Relaxed structures: P4/mcc TaTe4(110) on Fm-3m LaN(100)

2 cells of TaTe4(110) on 9 of LaN(100), with [1-1-1] along [011]; the film is strained by +2.6% and −3.5% in the plane and −0.3% along its normal. The learned potential PET-MAD placed the film on the substrate, for up to three pairs of terminations. DFT then relaxed up to 6 Å on each side of the interface, with the rest of the substrate held and the rest of the film rigid, and the same atoms of each slab alone.

The interface (81 La, 81 N, 12 Ta and 48 Te atoms), relaxed in r2SCAN+rVV10:
222
Lattice="-11.2218 0 0 -3.7406 -11.2218 0 0 0 50.4" pbc="T T F"
La -14.96 -11.219 6.845
La -11.22 -11.219 6.845
La -7.479 -11.219 6.845
La -11.22 -7.479 6.845
La -7.479 -7.479 6.845
La -3.738 -7.479 6.845
La -11.22 -3.738 6.845
La -7.479 -3.738 6.845
La -3.738 -3.738 6.845
N -13.098 -9.364 6.938
N -9.358 -9.364 6.938
N -5.617 -9.364 6.938
N -9.358 -5.623 6.938
N -5.617 -5.623 6.938
N -1.877 -5.623 6.938
N -9.358 -1.883 6.938
N -5.617 -1.883 6.938
N -1.877 -1.883 6.938
N -11.226 -11.219 9.29
N -7.485 -11.219 9.29
N -3.744 -11.219 9.29
N -11.226 -7.478 9.29
N -7.485 -7.478 9.29
N -3.744 -7.478 9.29
N -11.226 -3.738 9.29
N -7.485 -3.738 9.29
N -3.744 -3.738 9.29
La -13.089 -9.351 9.371
La -9.349 -9.351 9.371
La -5.608 -9.351 9.371
La -13.089 -5.611 9.371
La -9.349 -5.611 9.371
La -5.608 -5.611 9.371
La -9.349 -1.87 9.371
La -5.608 -1.87 9.371
La -1.867 -1.87 9.371
N -13.092 -9.351 11.966
N -9.351 -9.351 11.966
N -5.611 -9.351 11.966
La -11.222 -7.481 11.966
La -7.481 -7.481 11.966
La -3.741 -7.481 11.966
N -9.351 -5.611 11.966
N -5.611 -5.611 11.966
N -1.87 -5.611 11.966
La -11.222 -3.741 11.966
La -7.481 -3.741 11.966
La -3.741 -3.741 11.966
N -9.351 -1.87 11.966
N -5.611 -1.87 11.966
N -1.87 -1.87 11.966
La -7.481 0 11.966
La -3.741 0 11.966
La 0 0 11.966
La -13.092 -9.351 14.611
La -9.351 -9.351 14.611
La -5.611 -9.351 14.611
N -11.222 -7.481 14.611
N -7.481 -7.481 14.611
N -3.741 -7.481 14.611
La -9.351 -5.611 14.611
La -5.611 -5.611 14.611
La -1.87 -5.611 14.611
N -11.222 -3.741 14.611
N -7.481 -3.741 14.611
N -3.741 -3.741 14.611
La -9.351 -1.87 14.611
La -5.611 -1.87 14.611
La -1.87 -1.87 14.611
N -7.481 0 14.611
N -3.741 0 14.611
N 0 0 14.611
N -13.092 -9.351 17.256
N -9.351 -9.351 17.256
N -5.611 -9.351 17.256
La -11.222 -7.481 17.256
La -7.481 -7.481 17.256
La -3.741 -7.481 17.256
N -9.351 -5.611 17.256
N -5.611 -5.611 17.256
N -1.87 -5.611 17.256
La -11.222 -3.741 17.256
La -7.481 -3.741 17.256
La -3.741 -3.741 17.256
N -9.351 -1.87 17.256
N -5.611 -1.87 17.256
N -1.87 -1.87 17.256
La -7.481 0 17.256
La -3.741 0 17.256
La 0 0 17.256
La -13.092 -9.351 19.901
La -9.351 -9.351 19.901
La -5.611 -9.351 19.901
N -11.222 -7.481 19.901
N -7.481 -7.481 19.901
N -3.741 -7.481 19.901
La -9.351 -5.611 19.901
La -5.611 -5.611 19.901
La -1.87 -5.611 19.901
N -11.222 -3.741 19.901
N -7.481 -3.741 19.901
N -3.741 -3.741 19.901
La -9.351 -1.87 19.901
La -5.611 -1.87 19.901
La -1.87 -1.87 19.901
N -7.481 0 19.901
N -3.741 0 19.901
N 0 0 19.901
N -13.092 -9.351 22.546
N -9.351 -9.351 22.546
N -5.611 -9.351 22.546
La -11.222 -7.481 22.546
La -7.481 -7.481 22.546
La -3.741 -7.481 22.546
N -9.351 -5.611 22.546
N -5.611 -5.611 22.546
N -1.87 -5.611 22.546
La -11.222 -3.741 22.546
La -7.481 -3.741 22.546
La -3.741 -3.741 22.546
N -9.351 -1.87 22.546
N -5.611 -1.87 22.546
N -1.87 -1.87 22.546
La -7.481 0 22.546
La -3.741 0 22.546
La 0 0 22.546
N -11.217 -11.202 25.225
La -13.069 -9.367 25.157
La -9.32 -9.331 25.177
La -5.599 -9.332 25.198
N -7.484 -7.47 25.227
N -3.756 -7.482 25.228
La -1.871 -5.611 25.21
N -11.226 -3.731 25.22
La -9.339 -1.882 25.197
La -5.606 -1.892 25.186
La -1.852 -1.863 25.166
N -14.945 -11.219 25.283
N -11.199 -7.456 25.295
La -9.343 -5.598 25.258
La -5.621 -5.619 25.266
N -3.772 -3.777 25.282
N -7.479 -3.739 25.263
N -3.727 -0.018 25.251
N -13.122 -9.33 27.551
N -9.454 -9.312 27.581
N -5.665 -9.309 27.568
N -1.992 -5.6 27.6
N -9.491 -1.948 27.578
N -1.98 -1.911 27.561
N -5.691 -1.765 27.58
N -9.325 -5.633 27.67
N -5.773 -5.545 27.723
La -14.889 -11.194 27.785
La -11.089 -11.141 27.775
La -3.606 -7.594 27.845
La -11.255 -7.55 27.799
La -3.65 -3.737 27.818
La -3.717 -0.097 27.763
La -7.473 -7.635 27.915
La -11.322 -3.604 27.865
La -7.492 -3.568 27.907
Te -5.394 -5.777 29.8
Te -9.55 -5.491 29.772
Te -5.674 -10.655 30.496
Te -9.173 -0.694 30.472
Te -8.007 -8.26 31.299
Te -6.796 -3.071 31.314
Te -2.967 -8.602 31.364
Te -11.896 -2.704 31.381
Ta -7.385 -5.678 32.221
Ta -11.155 -0.051 32.434
Ta -5.489 -8.675 32.497
Ta -9.335 -2.649 32.478
Te -4.743 -5.952 33.017
Te -10.059 -5.368 33.004
Te -8.368 -0.046 33.221
Te -2.712 -0.05 33.262
Te -7.126 -7.481 34.547
Te -7.688 -3.828 34.529
Te -3.91 -9.447 34.697
Te -10.886 -1.867 34.694
Te -9.447 -9.314 34.926
Te -12.803 -7.574 34.915
Te -2.002 -3.727 34.917
Te -5.368 -1.99 34.929
Te -12.008 -11.121 36.234
Te -10.281 -5.792 36.238
Te -4.526 -5.51 36.234
Te -2.8 -0.181 36.238
Ta -11.144 -8.455 37.076
Ta -13.014 -5.652 37.086
Ta -3.663 -2.844 37.076
Ta -5.533 -0.041 37.086
Te -8.411 -8.601 37.93
Te -13.876 -8.314 37.93
Te -12.151 -2.99 37.93
Te -6.395 -2.703 37.93
Te -10.945 -10.391 39.282
Te -5.306 -10.351 39.33
Te -5.764 -6.561 39.329
Te -11.347 -6.523 39.287
Te -3.464 -4.78 39.282
Te -9.046 -4.74 39.33
Te -9.505 -0.95 39.329
Te -3.865 -0.912 39.287
Te -13.974 -8.593 40.814
Te -8.318 -8.319 40.813
Te -6.493 -2.982 40.814
Te -12.058 -2.708 40.813
Ta -5.535 -8.456 41.512
Ta -7.402 -5.65 41.5
Ta -9.276 -2.845 41.512
Ta -11.143 -0.039 41.5
Te -6.24 -10.965 42.756
Te -4.822 -5.946 42.752
Te -9.98 -5.354 42.756
Te -8.562 -0.335 42.752
Te -4.113 -9.537 43.738
Te -6.951 -7.372 43.737
Te -7.853 -3.926 43.738
Te -10.692 -1.761 43.737

The strained slab of P4/mcc TaTe4(110) alone (12 Ta and 48 Te atoms), relaxed in r2SCAN+rVV10:
60
Lattice="-11.2218 0 0 -3.7406 -11.2218 0 0 0 26.88" pbc="T T F"
Te -6.02 -6.747 6.75
Te -9.761 -1.137 6.749
Te -5.07 -10.157 6.75
Te -8.81 -4.546 6.75
Te -2.94 -8.742 7.728
Te -8.148 -8.162 7.729
Te -6.68 -3.131 7.728
Te -11.889 -2.551 7.728
Ta -5.544 -8.452 8.973
Ta -7.415 -5.645 8.961
Ta -9.285 -2.841 8.973
Ta -11.155 -0.036 8.961
Te -6.448 -11.107 9.653
Te -4.641 -5.796 9.652
Te -10.189 -5.496 9.653
Te -8.381 -0.185 9.652
Te -3.914 -9.372 11.142
Te -7.173 -7.531 11.142
Te -7.655 -3.761 11.142
Te -10.914 -1.92 11.142
Te -9.482 -9.327 11.266
Te -12.829 -7.574 11.264
Te -2.001 -3.716 11.266
Te -5.348 -1.963 11.264
Te -12.019 -11.116 12.578
Te -10.293 -5.787 12.582
Te -4.538 -5.505 12.578
Te -2.812 -0.176 12.582
Ta -11.156 -8.449 13.42
Ta -13.026 -5.647 13.43
Ta -3.675 -2.838 13.42
Ta -5.545 -0.036 13.43
Te -8.423 -8.595 14.274
Te -13.887 -8.309 14.274
Te -12.163 -2.984 14.274
Te -6.406 -2.698 14.274
Te -10.957 -10.386 15.626
Te -11.358 -6.517 15.631
Te -3.476 -4.775 15.626
Te -3.877 -0.906 15.631
Te -5.318 -10.345 15.675
Te -5.776 -6.555 15.673
Te -9.058 -4.735 15.675
Te -9.516 -0.944 15.673
Te -13.986 -8.587 17.158
Te -8.329 -8.314 17.157
Te -6.505 -2.976 17.158
Te -12.07 -2.703 17.157
Ta -7.414 -5.645 17.845
Ta -11.155 -0.034 17.845
Ta -5.547 -8.45 17.856
Ta -9.288 -2.84 17.856
Te -6.251 -10.96 19.101
Te -4.833 -5.94 19.097
Te -9.992 -5.349 19.101
Te -8.574 -0.329 19.097
Te -4.124 -9.532 20.082
Te -6.963 -7.366 20.081
Te -7.865 -3.921 20.082
Te -10.704 -1.755 20.081
